Relaxed structures: F-43m GaN(110) on Fm-3m Li2S(110)

3 cells of GaN(110) on 2 of Li2S(110), with [1-1-2] along [001]; the film is strained by +2.8% and +2.8% in the plane and −1.2% along its normal. The learned potential PET-MAD placed the film on the substrate, for up to three pairs of terminations. DFT then relaxed up to 6 Å on each side of the interface, with the rest of the substrate held and the rest of the film rigid, and the same atoms of each slab alone.

The interface (36 Ga, 36 Li, 36 N and 18 S atoms), relaxed in r2SCAN+rVV10:
126
Lattice="0 5.6598 0 -8.0042 0 0 0 0 50.4" pbc="T T F"
S -8 0 7.641
S -3.998 0 7.641
Li -6.001 1.264 7.711
Li -1.999 1.264 7.711
Li -6.001 4.395 7.705
Li -1.998 4.395 7.705
Li -4.002 1.399 9.613
Li 0 1.399 9.613
S -6.002 2.831 9.571
S -2 2.831 9.571
Li -4.002 4.262 9.614
Li 0 4.262 9.614
S -8.003 0 11.619
S -4.001 0 11.619
Li -6.003 1.413 11.602
Li -2.001 1.413 11.602
Li -6.001 4.248 11.601
Li -1.999 4.248 11.601
Li -4.002 1.415 13.593
Li 0 1.415 13.593
S -6.003 2.83 13.593
S -2.001 2.83 13.593
Li -4.002 4.245 13.593
Li 0 4.245 13.593
S -4.002 0 15.594
S 0 0 15.594
Li -6.003 1.415 15.594
Li -2.001 1.415 15.594
Li -6.003 4.245 15.594
Li -2.001 4.245 15.594
Li -4.002 1.415 17.595
Li 0 1.415 17.595
S -6.003 2.83 17.595
S -2.001 2.83 17.595
Li -4.002 4.245 17.595
Li 0 4.245 17.595
S -4.015 0.011 19.601
Li -5.995 1.429 19.603
Li -2.017 1.407 19.596
Li -2.021 4.248 19.571
Li -5.989 4.25 19.6
S -7.995 5.654 19.557
Li -0.06 4.053 21.398
Li -7.99 1.346 21.538
Li -4.005 1.52 21.6
S -2.038 2.813 21.563
Li -3.931 4.304 21.552
S -6.001 2.847 21.675
S -0.263 5.31 23.264
Li -6.035 4.513 23.395
Li -1.654 1.448 23.529
S -3.937 0.396 23.646
Li -2.687 4.056 23.986
Li -6.247 1.074 24.09
Ga -3.155 1.514 25.644
N -1.225 1.548 25.565
N -3.793 3.332 25.582
N -6.429 5.306 25.639
Ga -0.357 5.482 25.585
Ga -5.602 3.65 25.92
Ga -0.503 2.51 27.042
N -6.492 2.456 27.125
Ga -3.087 4.354 27.104
N -1.124 4.382 27.058
N -3.81 0.533 27.182
Ga -5.765 0.612 27.167
Ga -3.107 1.537 28.707
N -1.125 1.542 28.682
Ga -5.792 3.435 28.745
N -3.801 3.402 28.7
N -6.477 5.297 28.725
Ga -0.458 5.331 28.671
Ga -0.463 2.488 30.249
N -1.135 4.361 30.245
Ga -5.787 0.598 30.273
N -3.802 0.578 30.271
N -6.476 2.46 30.272
Ga -3.121 4.373 30.258
Ga -3.123 1.542 31.828
N -1.135 1.526 31.828
Ga -5.792 3.429 31.828
N -3.803 3.413 31.828
N -6.471 5.299 31.828
Ga -0.455 5.316 31.828
Ga -5.792 0.599 33.398
N -3.803 0.583 33.398
N -6.471 2.469 33.398
Ga -0.455 2.486 33.398
Ga -3.123 4.372 33.398
N -1.135 4.356 33.398
Ga -3.123 1.542 34.969
N -1.135 1.526 34.968
Ga -5.792 3.429 34.969
N -3.803 3.413 34.968
N -6.471 5.299 34.968
Ga -0.455 5.316 34.969
Ga -5.792 0.599 36.539
N -3.803 0.583 36.539
N -6.471 2.469 36.539
Ga -0.455 2.486 36.539
Ga -3.123 4.372 36.539
N -1.135 4.356 36.539
Ga -3.123 1.542 38.109
N -1.135 1.526 38.109
Ga -5.792 3.429 38.109
N -3.803 3.413 38.109
N -6.471 5.299 38.109
Ga -0.455 5.316 38.109
Ga -5.785 0.608 39.651
N -3.797 0.59 39.677
N -6.465 2.477 39.677
Ga -0.449 2.494 39.651
Ga -3.117 4.381 39.651
N -1.129 4.363 39.677
N -1.141 1.516 41.255
Ga -3.111 1.559 41.292
Ga -5.779 3.446 41.292
N -3.809 3.402 41.255
N -6.477 5.289 41.255
Ga -0.442 5.332 41.292
Ga -5.654 0.786 42.571
Ga -0.318 2.672 42.571
Ga -2.986 4.559 42.571
N -3.823 0.544 42.781
N -6.491 2.43 42.781
N -1.155 4.317 42.781

The strained slab of F-43m GaN(110) alone (36 Ga and 36 N atoms), relaxed in r2SCAN+rVV10:
72
Lattice="0 5.6598 0 -8.0042 0 0 0 0 30.24" pbc="T T F"
N -1.16 1.487 6.522
N -3.828 3.374 6.522
N -6.496 5.261 6.522
Ga -2.992 1.727 6.73
Ga -5.66 3.613 6.73
Ga -0.324 5.5 6.73
Ga -5.783 0.61 8.015
N -3.814 0.565 8.049
N -6.482 2.451 8.049
Ga -0.447 2.497 8.015
N -1.146 4.338 8.049
Ga -3.115 4.383 8.015
N -1.133 1.527 9.632
N -3.801 3.414 9.632
N -6.469 5.3 9.632
Ga -3.122 1.546 9.65
Ga -5.79 3.432 9.65
Ga -0.453 5.319 9.65
Ga -5.795 0.596 11.193
N -3.807 0.577 11.199
N -6.475 2.463 11.199
Ga -0.459 2.482 11.193
Ga -3.127 4.369 11.193
N -1.139 4.35 11.199
Ga -3.126 1.541 12.763
N -1.137 1.524 12.763
Ga -5.794 3.428 12.763
N -3.805 3.411 12.763
N -6.473 5.298 12.763
Ga -0.458 5.314 12.763
Ga -5.794 0.598 14.333
N -3.805 0.581 14.333
N -6.473 2.468 14.333
Ga -0.458 2.484 14.333
Ga -3.126 4.371 14.333
N -1.137 4.354 14.333
Ga -3.126 1.541 15.904
N -1.137 1.524 15.904
Ga -5.794 3.428 15.904
N -3.805 3.411 15.904
N -6.473 5.298 15.904
Ga -0.458 5.314 15.904
Ga -5.794 0.598 17.474
N -3.805 0.581 17.474
N -6.473 2.468 17.474
Ga -0.458 2.484 17.474
Ga -3.126 4.371 17.474
N -1.137 4.354 17.474
Ga -3.126 1.541 19.045
N -1.137 1.524 19.045
Ga -5.794 3.428 19.045
N -3.805 3.411 19.045
N -6.473 5.298 19.045
Ga -0.458 5.314 19.045
Ga -5.787 0.606 20.586
N -3.799 0.589 20.612
N -6.467 2.475 20.612
Ga -0.451 2.493 20.586
Ga -3.119 4.379 20.586
N -1.131 4.362 20.612
N -1.143 1.514 22.191
Ga -3.113 1.558 22.227
Ga -5.781 3.444 22.227
N -3.811 3.401 22.191
N -6.479 5.287 22.191
Ga -0.445 5.331 22.227
Ga -5.656 0.784 23.506
Ga -0.32 2.671 23.506
Ga -2.988 4.557 23.506
N -3.825 0.542 23.716
N -6.493 2.429 23.716
N -1.157 4.316 23.716
